Relaxed structures from a DFT study of interstitial H next to interstitial N in HfO2 (P21/c)

They can include metastable forms and reference structures, such as a clean host or a free molecule. Learned potentials proposed many of the starting structures, and made any amorphous part.

A periodic cell (HHf48NO96, charge +2), relaxed in HSE06:
146
Lattice="-4.2489 10.3633 -5.2169 4.2489 10.3633 5.2169 11.0918 -5.1816 -5.2374" pbc="T T T"
Hf 7.657 5.273 -8.955
O 6.229 6.527 -7.977
O 6.668 3.862 -7.738
O 6.582 9.096 -7.732
O 3.374 6.072 -7.051
O 8.492 11.253 -7.115
O 8.473 0.863 -7.035
O 8.379 5.82 -6.85
Hf 5.065 4.991 -6.745
Hf 5.042 10.156 -6.738
Hf 7.338 7.672 -6.356
Hf 7.292 2.351 -6.314
H 8.048 5.072 -6.327
Hf 2.183 7.561 -6.317
O 9.03 -1.74 -6.051
O 9.023 3.488 -6.067
O 3.91 3.482 -6.016
O -1.202 8.626 -6.029
O 3.889 8.658 -6.019
O 8.982 8.789 -5.925
O 10.929 -3.954 -5.358
O 10.823 1.277 -5.354
O 10.849 6.431 -5.379
O 5.755 6.467 -5.372
O 5.735 1.263 -5.338
O 0.616 6.448 -5.337
O 0.634 11.622 -5.331
O 5.735 11.617 -5.344
O 10.849 11.61 -5.342
O 6.243 3.953 -5.136
O 1.105 9.109 -5.121
O 6.224 9.102 -5.132
O 8.055 6.921 -4.454
O 8.052 12.047 -4.46
O 8.04 1.732 -4.439
O 2.944 6.885 -4.438
O 2.943 12.08 -4.434
Hf 9.744 -2.374 -4.152
Hf 9.733 2.844 -4.161
Hf 4.67 7.964 -4.154
O -2.299 12.278 -4.174
Hf 4.656 2.811 -4.141
Hf -0.461 7.977 -4.149
Hf 9.762 8.003 -4.124
Hf -0.298 13.088 -4.137
Hf 9.722 13.146 -4.148
Hf 4.666 13.165 -4.142
Hf 6.857 0.214 -3.713
Hf 11.844 0.279 -3.729
Hf 1.768 5.396 -3.716
Hf 6.868 5.434 -3.706
Hf 11.991 5.396 -3.709
Hf 1.836 10.541 -3.717
Hf 6.865 10.565 -3.694
Hf 11.987 10.572 -3.704
Hf 6.867 15.757 -3.712
O 8.566 -0.874 -3.438
O 3.468 4.287 -3.397
O 8.585 4.34 -3.439
O 3.512 9.468 -3.407
O 8.575 9.475 -3.374
O -1.602 9.582 -3.449
O 3.476 14.664 -3.416
O 8.598 14.672 -3.418
N -2.113 13.074 -2.948
O 5.292 1.337 -2.725
O 10.374 1.374 -2.742
O 0.194 6.495 -2.728
O 5.298 6.508 -2.731
O 10.43 6.519 -2.739
O 0.279 11.618 -2.731
O 5.308 11.691 -2.727
O 10.418 11.707 -2.731
O 5.304 16.874 -2.729
O 5.781 -1.332 -2.512
O 0.674 3.839 -2.507
O 5.793 3.852 -2.513
O 10.897 3.857 -2.528
O 0.709 8.973 -2.518
O 5.804 9.019 -2.501
O 10.902 9.037 -2.51
O 0.597 14.203 -2.517
O 5.795 14.208 -2.509
O 7.599 0.878 -1.834
O 2.511 6.025 -1.827
O 7.624 6.073 -1.822
O 12.741 6.053 -1.839
O 2.525 11.209 -1.8
O 7.624 11.256 -1.822
O 2.487 16.394 -1.8
O 2.47 0.873 -1.709
Hf 4.216 -0.214 -1.53
Hf 4.225 4.949 -1.527
Hf -0.911 4.969 -1.539
Hf 9.336 4.978 -1.539
Hf -0.728 10.102 -1.533
Hf 4.238 10.135 -1.513
Hf 9.322 10.143 -1.524
Hf 4.229 15.326 -1.535
Hf -0.877 15.376 -1.467
Hf 1.298 2.44 -1.123
Hf 6.464 2.389 -1.118
Hf 11.546 2.378 -1.112
Hf 1.358 7.505 -1.092
Hf 6.442 7.56 -1.087
Hf 11.552 7.555 -1.106
Hf 1.348 12.73 -1.086
Hf 6.445 12.739 -1.088
Hf 1.341 17.912 -1.093
O 8.173 3.463 -0.824
O 13.263 3.459 -0.817
O 3.048 8.618 -0.799
O 8.144 8.659 -0.781
O 3.044 13.818 -0.818
O 3.054 3.44 -0.739
O 4.881 6.428 -0.119
O 9.987 6.439 -0.122
O 4.883 11.619 -0.113
O 0.213 3.942 0.099
O 5.396 3.928 0.111
O 10.479 3.92 0.094
O 0.265 9.094 0.09
O 5.349 9.107 0.125
O 10.468 9.104 0.097
O 0.252 14.285 0.111
O 5.349 14.294 0.1
O 0.22 19.434 0.112
O 2.102 6.791 0.773
O 7.182 6.908 0.809
O 12.314 6.879 0.771
O 2.067 12.08 0.791
O 7.183 12.085 0.816
O 2.052 17.29 0.82
Hf 3.786 7.969 1.079
Hf 8.901 7.995 1.083
Hf 3.787 13.163 1.067
Hf 6.029 5.406 1.514
Hf 6.004 10.58 1.533
O 2.353 4.059 1.838
O 2.6 9.463 1.804
O 7.715 9.504 1.824
O 2.616 14.677 1.797
O 4.419 6.481 2.488
O 4.439 11.702 2.487
O 4.916 9.011 2.723
Hf 3.349 10.138 3.677

A periodic cell (HHf48NO96, charge +1, net moment 1 μB), relaxed in HSE06:
146
Lattice="-4.2489 10.3633 -5.2169 4.2489 10.3633 5.2169 11.0918 -5.1816 -5.2374" pbc="T T T"
Hf 7.616 5.458 -8.94
O 6.149 6.546 -7.96
O 6.576 3.907 -7.719
O 6.658 9.036 -7.735
O 3.371 6.024 -7.07
O 8.501 6.043 -7.103
O 8.497 11.232 -7.039
O 8.417 0.721 -6.942
Hf 5.094 10.156 -6.761
Hf 5.057 4.957 -6.734
Hf 2.248 7.556 -6.385
Hf 7.301 2.395 -6.346
Hf 7.301 7.559 -6.322
O 9.057 -1.78 -6.08
O 3.994 8.59 -6.089
O 3.895 3.46 -6.025
O 9.024 3.519 -5.999
O -1.159 8.62 -6.02
O 9.024 8.634 -6.039
O 5.73 1.264 -5.353
O 10.839 1.257 -5.363
O 0.67 6.46 -5.362
O 10.832 -3.922 -5.343
O 5.75 6.423 -5.345
O 10.853 6.43 -5.331
O 5.738 11.617 -5.34
O 10.966 11.604 -5.322
O 0.63 11.667 -5.349
O 1.369 9.116 -5.236
O 6.215 3.91 -5.112
O 6.245 9.101 -5.116
O 8.056 6.868 -4.457
O 8.037 1.755 -4.437
O 2.948 6.895 -4.445
O -2.158 12 -4.429
O 2.923 12.104 -4.416
O 8.062 12.063 -4.439
Hf -0.158 8.098 -4.275
Hf 9.742 -2.349 -4.158
O -2.175 7.088 -4.172
Hf 4.653 2.8 -4.141
Hf 9.759 2.811 -4.135
Hf 4.651 7.99 -4.148
Hf 9.732 7.971 -4.146
Hf -0.462 13.167 -4.137
Hf 4.641 13.173 -4.137
Hf 9.747 13.168 -4.145
Hf 6.876 0.229 -3.732
Hf 11.991 0.211 -3.709
Hf 1.781 5.396 -3.701
Hf 6.861 5.385 -3.7
Hf 11.991 5.394 -3.696
Hf 11.92 10.462 -3.654
Hf 1.726 10.59 -3.717
Hf 6.863 10.573 -3.707
Hf 6.862 15.748 -3.725
O 8.608 -0.831 -3.464
O 8.575 14.667 -3.453
O 3.479 4.301 -3.409
O 8.587 4.311 -3.408
O -1.85 9.173 -3.371
O 3.471 9.488 -3.427
O 8.589 9.487 -3.419
O 3.471 14.696 -3.401
N -2.321 7.884 -3.022
O 5.31 1.333 -2.737
O 10.436 1.338 -2.736
O 0.216 6.544 -2.735
O 5.302 6.515 -2.73
O 10.421 6.523 -2.732
O 0.155 11.702 -2.704
O 5.299 11.697 -2.732
O 10.414 11.7 -2.739
O 5.301 16.876 -2.746
O 5.8 -1.334 -2.564
O 0.671 3.833 -2.508
O 5.785 3.848 -2.497
O 10.903 3.849 -2.51
O 5.785 9.03 -2.507
O 10.894 9.025 -2.523
O 0.652 9.055 -2.488
O 0.677 14.214 -2.486
O 5.782 14.21 -2.512
H -1.6 7.517 -2.396
O 2.51 0.871 -1.818
O 7.623 0.87 -1.828
O 2.508 6.049 -1.811
O 12.712 6.021 -1.801
O 7.616 6.067 -1.82
O 2.484 11.234 -1.811
O 7.607 11.239 -1.819
O 2.481 16.422 -1.708
Hf 4.245 -0.189 -1.534
Hf -0.88 4.944 -1.516
Hf 4.223 4.964 -1.521
Hf 9.327 4.968 -1.535
Hf -0.855 10.204 -1.457
Hf 4.206 10.15 -1.547
Hf 9.311 10.158 -1.524
Hf -0.887 15.327 -1.516
Hf 4.228 15.34 -1.528
Hf 1.333 2.363 -1.092
Hf 6.453 2.375 -1.097
Hf 11.554 2.371 -1.103
Hf 1.33 7.546 -1.088
Hf 11.546 7.549 -1.091
Hf 6.432 7.56 -1.091
Hf 1.348 12.748 -1.083
Hf 6.428 12.74 -1.099
Hf 1.308 17.982 -1.128
O 13.298 3.43 -0.834
O 3.029 3.464 -0.791
O 8.155 3.475 -0.8
O 3.037 8.643 -0.813
O 8.147 8.651 -0.806
O 3.058 13.814 -0.814
O 4.867 6.446 -0.114
O 9.981 6.435 -0.129
O 4.862 11.631 -0.12
O 0.248 3.921 0.112
O 5.346 3.946 0.121
O 10.47 3.914 0.092
O 0.248 9.114 0.12
O 5.344 9.116 0.103
O 10.472 9.111 0.07
O 0.223 14.26 0.128
O 5.353 14.304 0.101
O 0.247 19.475 0.117
O 2.068 6.897 0.795
O 7.168 6.911 0.819
O 12.279 6.921 0.794
O 2.058 12.108 0.826
O 7.179 12.083 0.788
Hf 3.783 7.987 1.064
Hf 8.9 7.995 1.072
Hf 3.798 13.168 1.077
Hf 6.004 5.4 1.533
Hf 6.017 10.584 1.508
O 2.611 4.298 1.818
O 2.622 9.501 1.802
O 7.72 9.492 1.806
O 2.634 14.74 1.753
O 4.444 6.532 2.503
O 4.441 11.688 2.499
O 4.929 9.026 2.718
Hf 3.341 10.151 3.686

A periodic cell (HHf48NO96, charge +2), relaxed in HSE06:
146
Lattice="-4.2489 10.3633 -5.2169 4.2489 10.3633 5.2169 11.0918 -5.1816 -5.2374" pbc="T T T"
Hf 7.74 5.395 -8.94
O 6.182 6.52 -7.959
O 6.707 9.034 -7.791
O 6.647 3.841 -7.729
O 8.493 0.892 -7.062
O 3.422 6.182 -7.054
O 8.48 11.24 -7.054
O 8.47 6.014 -7.036
Hf 5.09 4.961 -6.768
Hf 5.237 10.224 -6.845
Hf 7.357 7.561 -6.355
Hf 7.294 2.353 -6.313
Hf 2.093 7.519 -6.289
O 9.061 8.624 -6.061
O 9.002 -1.673 -6.006
O 3.901 3.488 -6.02
O 9.003 3.456 -6.012
O -1.214 8.632 -6.029
O 3.736 8.925 -5.769
O 10.854 -3.918 -5.361
O 10.871 1.263 -5.364
O 5.782 11.645 -5.366
O 5.731 1.255 -5.333
O 0.63 6.438 -5.331
O 5.754 6.434 -5.348
O 10.852 6.428 -5.33
O 0.588 11.642 -5.32
O 10.843 11.622 -5.345
O 6.291 9.045 -5.218
O 6.226 3.918 -5.116
O 1.052 9.122 -5.093
H 3.61 10.758 -4.866
N 3.931 9.776 -4.648
O 3.009 6.87 -4.467
O 8.077 1.657 -4.439
O 8.053 6.883 -4.441
O -2.195 12.105 -4.409
O 2.916 12.053 -4.411
O 8.059 12.078 -4.422
Hf 9.783 -2.388 -4.168
Hf 9.78 2.791 -4.162
Hf 4.663 2.797 -4.139
Hf 4.82 7.811 -4.135
Hf -0.505 7.98 -4.125
Hf 9.766 7.98 -4.139
Hf -0.492 13.211 -4.141
Hf 4.667 13.204 -4.135
Hf 9.775 13.173 -4.137
Hf 12.028 0.225 -3.759
Hf 6.883 0.197 -3.677
Hf 6.939 5.342 -3.697
Hf 1.785 5.391 -3.691
Hf 11.993 5.396 -3.709
Hf 1.516 10.639 -3.663
Hf 6.865 10.568 -3.739
Hf 11.977 10.575 -3.708
Hf 6.887 15.789 -3.701
O 3.244 9.364 -3.511
O 3.49 4.298 -3.403
O 8.613 4.274 -3.401
O -1.632 9.5 -3.407
O 8.561 9.47 -3.426
O 3.469 14.663 -3.409
O 8.575 14.67 -3.397
O 8.555 -0.98 -3.295
O 10.439 1.316 -2.764
O 5.26 11.666 -2.763
O 5.335 1.317 -2.712
O 0.216 6.532 -2.732
O 5.363 6.466 -2.716
O 10.421 6.51 -2.726
O 0.106 11.739 -2.69
O 10.41 11.692 -2.728
O 5.3 16.868 -2.709
O 5.691 9.012 -2.552
O 5.784 -1.353 -2.474
O 5.802 3.83 -2.504
O 10.915 3.835 -2.506
O 0.681 3.863 -2.508
O 10.882 9.033 -2.506
O 0.646 9.06 -2.483
O 0.676 14.22 -2.496
O 5.789 14.206 -2.505
O 2.475 11.223 -1.854
O 2.506 0.882 -1.811
O 7.683 0.897 -1.806
O 7.645 6.049 -1.813
O 2.533 6.075 -1.829
O 12.747 6.075 -1.842
O 7.583 11.225 -1.842
O 2.5 16.413 -1.811
Hf 4.199 -0.22 -1.529
Hf -0.891 4.977 -1.532
Hf 4.229 4.954 -1.522
Hf 9.362 4.966 -1.517
Hf -0.928 10.135 -1.477
Hf 4.231 10.201 -1.483
Hf 9.321 10.152 -1.537
Hf -0.883 15.344 -1.517
Hf 4.199 15.31 -1.53
Hf 1.321 2.386 -1.096
Hf 6.45 2.382 -1.097
Hf 11.602 2.402 -1.093
Hf 6.462 7.547 -1.079
Hf 1.34 7.569 -1.101
Hf 11.559 7.563 -1.1
Hf 1.319 12.748 -1.065
Hf 6.455 12.749 -1.096
Hf 1.317 17.923 -1.095
O 3.057 8.673 -0.855
O 3.032 3.482 -0.802
O 8.158 3.47 -0.788
O 13.284 3.488 -0.798
O 8.148 8.655 -0.803
O 3.04 13.816 -0.802
O 4.883 6.445 -0.125
O 9.993 6.45 -0.109
O 4.875 11.625 -0.126
O 0.245 3.934 0.088
O 5.357 3.925 0.104
O 10.478 3.944 0.112
O 0.239 9.097 0.119
O 5.363 9.126 0.091
O 10.466 9.11 0.118
O 0.245 14.283 0.123
O 5.353 14.293 0.105
O 0.249 19.472 0.112
O 2.092 6.922 0.771
O 7.188 6.9 0.792
O 12.326 6.876 0.753
O 2.085 12.069 0.786
O 7.191 12.083 0.783
O 2.06 17.254 0.792
Hf 3.803 8 1.069
Hf 8.904 7.991 1.081
Hf 3.787 13.181 1.089
Hf 6.002 5.399 1.522
Hf 6.02 10.584 1.523
O 2.635 4.354 1.791
O 2.619 9.488 1.8
O 7.732 9.496 1.805
O 2.603 14.665 1.813
O 4.441 6.53 2.488
O 4.451 11.709 2.486
O 4.93 9.038 2.708
Hf 3.365 10.16 3.683

A periodic cell (HHf48NO96, charge +1, net moment 1 μB), relaxed in HSE06:
146
Lattice="-4.2489 10.3633 -5.2169 4.2489 10.3633 5.2169 11.0918 -5.1816 -5.2374" pbc="T T T"
Hf 7.735 5.393 -8.935
O 6.168 6.505 -7.95
O 6.657 3.829 -7.736
O 6.651 9.029 -7.725
O 8.472 0.859 -7.033
O 3.317 5.947 -7.009
O 8.473 6.026 -7.038
O 8.483 11.232 -7.036
Hf 5.084 4.934 -6.774
Hf 5.031 10.11 -6.695
Hf 7.297 2.362 -6.311
Hf 2.2 7.528 -6.338
Hf 7.33 7.559 -6.343
O 4.033 8.377 -6.209
O 9.048 8.621 -6.053
O 9.021 -1.725 -6.026
O 3.926 3.417 -6.047
O 9.017 3.443 -6.03
O -1.198 8.63 -6.028
O 10.841 -3.93 -5.343
O 5.729 1.244 -5.336
O 10.842 1.251 -5.341
O 0.628 6.433 -5.326
O 5.768 6.39 -5.344
O 10.859 6.425 -5.346
O 0.58 11.64 -5.33
O 5.773 11.641 -5.336
O 10.856 11.613 -5.347
O 6.218 3.905 -5.12
O 1.109 9.13 -5.119
O 6.29 9.06 -5.121
N 4.015 10.161 -4.451
O 8.032 1.725 -4.411
O 2.944 6.902 -4.424
O 8.055 6.886 -4.435
O -2.198 12.101 -4.405
O 8.064 12.073 -4.421
O 2.848 12.172 -4.354
Hf 4.745 7.827 -4.242
Hf 9.774 7.968 -4.151
Hf 9.779 13.16 -4.154
Hf 9.759 -2.368 -4.125
Hf 4.652 2.792 -4.14
Hf 9.77 2.778 -4.135
Hf -0.467 7.979 -4.141
Hf -0.502 13.216 -4.141
Hf 4.655 13.247 -4.138
H 4.482 10.88 -3.913
Hf 6.871 0.208 -3.699
Hf 11.958 0.214 -3.698
Hf 1.755 5.393 -3.694
Hf 6.911 5.356 -3.706
Hf 11.986 5.386 -3.712
Hf 6.914 10.568 -3.707
Hf 11.983 10.573 -3.707
Hf 1.565 10.656 -3.702
Hf 6.882 15.758 -3.705
O 3.365 9.427 -3.501
O 8.597 -0.84 -3.424
O 3.481 4.314 -3.43
O 8.609 4.296 -3.416
O -1.621 9.501 -3.419
O 8.592 9.475 -3.425
O 3.482 14.718 -3.427
O 8.601 14.669 -3.442
O 5.331 6.486 -2.754
O 5.296 1.331 -2.72
O 10.404 1.322 -2.718
O 0.191 6.527 -2.714
O 10.419 6.505 -2.736
O 0.13 11.728 -2.713
O 5.271 11.708 -2.713
O 10.411 11.683 -2.732
O 5.302 16.878 -2.731
O 5.79 -1.346 -2.507
O 5.789 3.837 -2.507
O 10.909 3.839 -2.509
O 0.67 3.855 -2.496
O 5.669 9.029 -2.531
O 10.897 9.018 -2.51
O 0.675 9.052 -2.503
O 0.673 14.217 -2.502
O 5.775 14.204 -2.512
O 7.581 0.849 -1.78
O 2.495 0.865 -1.795
O 7.618 6.046 -1.815
O 12.724 6.047 -1.82
O 2.504 6.06 -1.818
O 2.488 11.21 -1.848
O 7.586 11.205 -1.815
O 2.495 16.414 -1.808
Hf 4.218 -0.225 -1.538
Hf -0.902 4.961 -1.513
Hf 4.212 4.966 -1.539
Hf 9.347 4.973 -1.536
Hf -0.92 10.128 -1.499
Hf 9.337 10.141 -1.53
Hf -0.89 15.332 -1.519
Hf 4.216 15.339 -1.522
Hf 4.226 10.17 -1.425
Hf 1.308 2.376 -1.081
Hf 6.427 2.391 -1.093
Hf 11.557 2.365 -1.104
Hf 1.315 7.553 -1.084
Hf 6.436 7.556 -1.106
Hf 11.557 7.557 -1.095
Hf 1.333 12.743 -1.08
Hf 6.444 12.745 -1.086
Hf 1.326 17.923 -1.086
O 3.026 3.475 -0.811
O 8.155 3.462 -0.808
O 13.28 3.455 -0.821
O 3.041 8.648 -0.839
O 8.14 8.645 -0.82
O 3.05 13.818 -0.812
O 9.983 6.444 -0.125
O 4.864 6.451 -0.137
O 4.867 11.614 -0.096
O 0.233 3.924 0.119
O 5.337 3.943 0.098
O 10.467 3.94 0.099
O 0.236 9.093 0.116
O 5.346 9.113 0.116
O 10.457 9.105 0.098
O 0.249 14.279 0.116
O 5.355 14.281 0.108
O 0.25 19.467 0.111
O 2.058 6.907 0.797
O 7.166 6.914 0.785
O 12.284 6.916 0.813
O 2.078 12.072 0.791
O 7.172 12.085 0.801
O 2.067 17.264 0.809
Hf 3.777 7.976 1.085
Hf 8.897 7.982 1.069
Hf 3.783 13.177 1.094
Hf 5.996 5.409 1.513
Hf 6.011 10.578 1.545
O 2.602 4.336 1.807
O 2.62 9.497 1.794
O 7.726 9.491 1.802
O 2.608 14.671 1.81
O 4.436 6.52 2.488
O 4.438 11.705 2.503
O 4.919 9.027 2.721
Hf 3.351 10.146 3.699

A periodic cell (HHf48NO96), relaxed in HSE06:
146
Lattice="-4.2489 10.3633 -5.2169 4.2489 10.3633 5.2169 11.0918 -5.1816 -5.2374" pbc="T T T"
Hf 7.737 5.379 -8.944
O 6.174 6.501 -7.971
O 6.671 9.013 -7.786
O 6.65 3.827 -7.738
O 8.479 5.997 -7.053
O 8.47 0.865 -7.034
O 3.328 5.97 -7.023
O 8.478 11.221 -7.047
Hf 5.088 4.951 -6.774
Hf 5.094 10.096 -6.751
Hf 7.34 7.547 -6.368
Hf 7.289 2.365 -6.314
Hf 2.198 7.535 -6.348
O 4.013 8.428 -6.239
O 9.025 -1.73 -6.054
O 9.082 8.592 -6.088
O 3.938 3.431 -6.049
O 9.02 3.439 -6.036
O -1.197 8.634 -6.033
O 10.846 -3.928 -5.352
O 10.85 1.256 -5.354
O 5.763 6.411 -5.364
O 5.747 11.65 -5.375
O 5.725 1.249 -5.34
O 0.623 6.441 -5.334
O 10.861 6.422 -5.345
O 0.588 11.635 -5.324
O 10.847 11.615 -5.349
O 6.402 9.033 -5.219
O 6.225 3.917 -5.121
O 1.118 9.13 -5.115
H 3.93 10.816 -4.69
O 8.07 6.865 -4.46
O 8.027 1.731 -4.408
O 2.942 6.924 -4.448
O -2.198 12.103 -4.41
O 2.871 12.128 -4.381
O 8.012 12.068 -4.415
Hf 4.725 7.938 -4.282
Hf 9.765 -2.377 -4.159
N 4.417 10.05 -4.24
Hf 9.732 13.142 -4.153
Hf 4.661 2.798 -4.144
Hf 9.763 2.79 -4.139
Hf -0.464 7.979 -4.147
Hf 9.74 7.997 -4.149
Hf -0.491 13.207 -4.149
Hf 4.657 13.222 -4.117
Hf 6.874 0.204 -3.704
Hf 11.973 0.216 -3.725
Hf 1.771 5.413 -3.707
Hf 6.89 5.385 -3.715
Hf 11.976 5.399 -3.708
Hf 6.729 10.545 -3.707
Hf 1.597 10.637 -3.679
Hf 11.975 10.578 -3.707
Hf 6.873 15.762 -3.711
O 8.615 -0.831 -3.46
O 3.488 4.327 -3.441
O 8.597 4.298 -3.418
O -1.613 9.497 -3.429
O 3.402 9.459 -3.384
O 8.539 9.476 -3.434
O 3.471 14.696 -3.418
O 8.597 14.682 -3.45
O 5.328 6.514 -2.76
O 5.31 1.334 -2.719
O 10.415 1.316 -2.741
O 0.197 6.531 -2.723
O 10.411 6.518 -2.738
O 0.139 11.725 -2.713
O 10.404 11.687 -2.736
O 5.298 16.892 -2.733
O 5.29 11.81 -2.636
O 5.788 -1.335 -2.511
O 5.789 3.84 -2.509
O 10.899 3.839 -2.508
O 0.676 3.86 -2.51
O 0.681 9.05 -2.5
O 5.755 9.017 -2.458
O 10.88 9.032 -2.518
O 0.673 14.217 -2.504
O 5.784 14.254 -2.508
O 7.6 0.821 -1.76
O 2.5 0.868 -1.796
O 7.619 6.048 -1.82
O 12.712 6.044 -1.81
O 2.51 6.069 -1.825
O 2.479 11.237 -1.818
O 7.566 11.212 -1.814
O 2.49 16.417 -1.807
Hf 4.226 4.978 -1.55
Hf 9.287 10.152 -1.562
Hf 4.22 -0.218 -1.536
Hf -0.898 4.968 -1.529
Hf 9.338 4.965 -1.537
Hf -0.913 10.13 -1.5
Hf 4.233 10.183 -1.463
Hf -0.892 15.332 -1.526
Hf 4.213 15.342 -1.523
Hf 1.316 2.383 -1.091
Hf 6.438 2.381 -1.092
Hf 11.556 2.356 -1.099
Hf 6.436 7.548 -1.103
Hf 1.328 7.562 -1.084
Hf 11.54 7.569 -1.103
Hf 1.321 12.751 -1.068
Hf 6.444 12.761 -1.083
Hf 1.318 17.926 -1.084
O 13.273 3.446 -0.824
O 3.038 3.475 -0.824
O 8.15 3.46 -0.805
O 8.149 8.635 -0.812
O 3.038 8.672 -0.814
O 3.045 13.829 -0.802
O 9.98 6.442 -0.127
O 4.863 6.45 -0.131
O 4.864 11.626 -0.079
O 0.241 3.93 0.087
O 5.345 3.94 0.095
O 10.457 3.934 0.103
O 0.235 9.096 0.12
O 5.343 9.122 0.125
O 10.461 9.109 0.097
O 0.243 14.291 0.121
O 5.354 14.298 0.106
O 0.235 19.462 0.111
O 2.066 6.913 0.792
O 7.171 6.908 0.798
O 12.28 6.927 0.804
O 2.069 12.09 0.813
O 7.177 12.096 0.81
O 2.065 17.269 0.806
Hf 3.781 7.997 1.085
Hf 8.896 7.991 1.067
Hf 3.786 13.181 1.092
Hf 5.996 5.409 1.516
Hf 6.007 10.588 1.538
O 2.617 4.344 1.785
O 2.611 9.501 1.805
O 7.726 9.5 1.8
O 2.609 14.686 1.803
O 4.436 6.527 2.49
O 4.436 11.709 2.509
O 4.917 9.035 2.725
Hf 3.343 10.147 3.701

A periodic cell (HHf48NO96), relaxed in HSE06:
146
Lattice="-4.2489 10.3633 -5.2169 4.2489 10.3633 5.2169 11.0918 -5.1816 -5.2374" pbc="T T T"
Hf 7.706 5.407 -8.959
O 6.165 6.531 -7.957
O 6.623 3.856 -7.725
O 6.665 9.035 -7.739
O 8.494 0.911 -7.068
O 8.515 6.041 -7.081
O 3.366 6.039 -7.043
O 8.475 11.238 -7.039
Hf 5.078 4.963 -6.754
Hf 5.092 10.141 -6.756
Hf 7.296 2.381 -6.308
Hf 7.323 7.544 -6.34
Hf 2.203 7.556 -6.332
O -1.057 8.376 -6.289
O 9.036 8.639 -6.052
O 9.016 -1.705 -6.047
O 3.912 3.452 -6.031
O 8.99 3.498 -5.956
O 3.932 8.623 -6.049
O 10.838 -3.936 -5.354
O 10.843 1.282 -5.362
O 5.754 6.434 -5.35
O 10.846 11.613 -5.353
O 5.735 1.258 -5.34
O 0.65 6.405 -5.34
O 10.859 6.439 -5.32
O 0.607 11.609 -5.321
O 5.739 11.613 -5.341
O 6.215 3.922 -5.109
O 1.172 9.075 -5.142
O 6.233 9.101 -5.124
O 8.043 1.708 -4.424
O 2.946 6.894 -4.432
O 8.068 6.883 -4.45
O 2.926 12.077 -4.418
O 8.046 12.083 -4.424
N -1.364 9.928 -4.274
O -2.306 12.294 -4.342
Hf 9.767 -2.362 -4.155
Hf -0.422 7.924 -4.245
Hf 4.659 7.98 -4.155
Hf 9.767 13.168 -4.151
Hf 4.654 2.798 -4.133
Hf 9.754 2.799 -4.119
Hf 9.769 7.995 -4.145
Hf -0.487 13.216 -4.132
Hf 4.652 13.157 -4.149
H -0.821 10.68 -3.869
Hf 6.862 0.207 -3.696
Hf 11.982 0.231 -3.722
Hf 1.774 5.386 -3.704
Hf 6.876 5.393 -3.707
Hf 11.997 5.405 -3.683
Hf 1.759 10.564 -3.702
Hf 6.871 10.574 -3.707
Hf 11.989 10.589 -3.727
Hf 6.873 15.761 -3.712
O 8.593 -0.868 -3.426
O 3.493 4.319 -3.425
O 8.588 4.31 -3.401
O 3.478 9.487 -3.428
O 8.589 9.49 -3.427
O 3.489 14.673 -3.445
O 8.589 14.676 -3.438
O -1.83 9.155 -3.135
O 5.296 1.323 -2.715
O 10.418 1.331 -2.732
O 0.214 6.528 -2.744
O 5.312 6.514 -2.739
O 10.418 6.524 -2.724
O 0.157 11.701 -2.715
O 5.302 11.689 -2.731
O 10.421 11.7 -2.738
O 5.301 16.869 -2.732
O 5.794 -1.341 -2.523
O 5.792 3.838 -2.505
O 10.899 3.848 -2.499
O 0.674 3.856 -2.501
O 5.786 9.025 -2.51
O 10.904 9.038 -2.517
O 0.625 9.062 -2.503
O 0.661 14.201 -2.507
O 5.787 14.198 -2.51
O 2.47 0.83 -1.76
O 7.615 0.86 -1.81
O 2.505 6.053 -1.81
O 7.609 6.051 -1.808
O 12.734 6.052 -1.813
O 2.484 11.222 -1.814
O 7.61 11.224 -1.809
O 2.447 16.297 -1.808
Hf 4.189 -0.257 -1.515
Hf -0.897 4.982 -1.536
Hf 4.231 4.972 -1.539
Hf 9.326 4.964 -1.522
Hf 9.333 10.147 -1.536
Hf 4.22 10.151 -1.537
Hf -0.894 15.342 -1.523
Hf 4.218 15.312 -1.546
Hf -0.875 10.135 -1.403
Hf 1.325 2.396 -1.078
Hf 6.428 2.358 -1.09
Hf 11.555 2.377 -1.094
Hf 1.325 7.56 -1.106
Hf 6.441 7.563 -1.094
Hf 11.55 7.564 -1.096
Hf 1.33 12.744 -1.088
Hf 6.44 12.738 -1.091
Hf 1.346 17.89 -1.142
O 8.155 3.447 -0.817
O 3.059 3.454 -0.833
O 13.273 3.461 -0.822
O 3.038 8.649 -0.819
O 8.165 8.631 -0.82
O 3.061 13.789 -0.824
O 4.871 6.442 -0.128
O 9.983 6.44 -0.118
O 4.871 11.614 -0.119
O 5.351 3.926 0.098
O 10.463 3.923 0.101
O 0.218 3.961 0.093
O 0.241 9.109 0.139
O 5.351 9.112 0.098
O 10.467 9.109 0.093
O 0.247 14.284 0.112
O 5.355 14.279 0.103
O 0.253 19.451 0.101
O 2.089 17.241 0.728
O 2.055 6.925 0.79
O 7.166 6.922 0.817
O 12.295 6.912 0.789
O 2.068 12.088 0.806
O 7.164 12.11 0.817
Hf 3.785 7.99 1.068
Hf 8.894 7.994 1.085
Hf 3.791 13.166 1.083
Hf 6.011 5.383 1.505
Hf 6.006 10.581 1.518
O 2.643 4.396 1.779
O 2.617 9.495 1.806
O 7.754 9.556 1.752
O 2.616 14.684 1.792
O 4.444 6.525 2.481
O 4.439 11.704 2.494
O 4.929 9.03 2.703
Hf 3.366 10.14 3.692
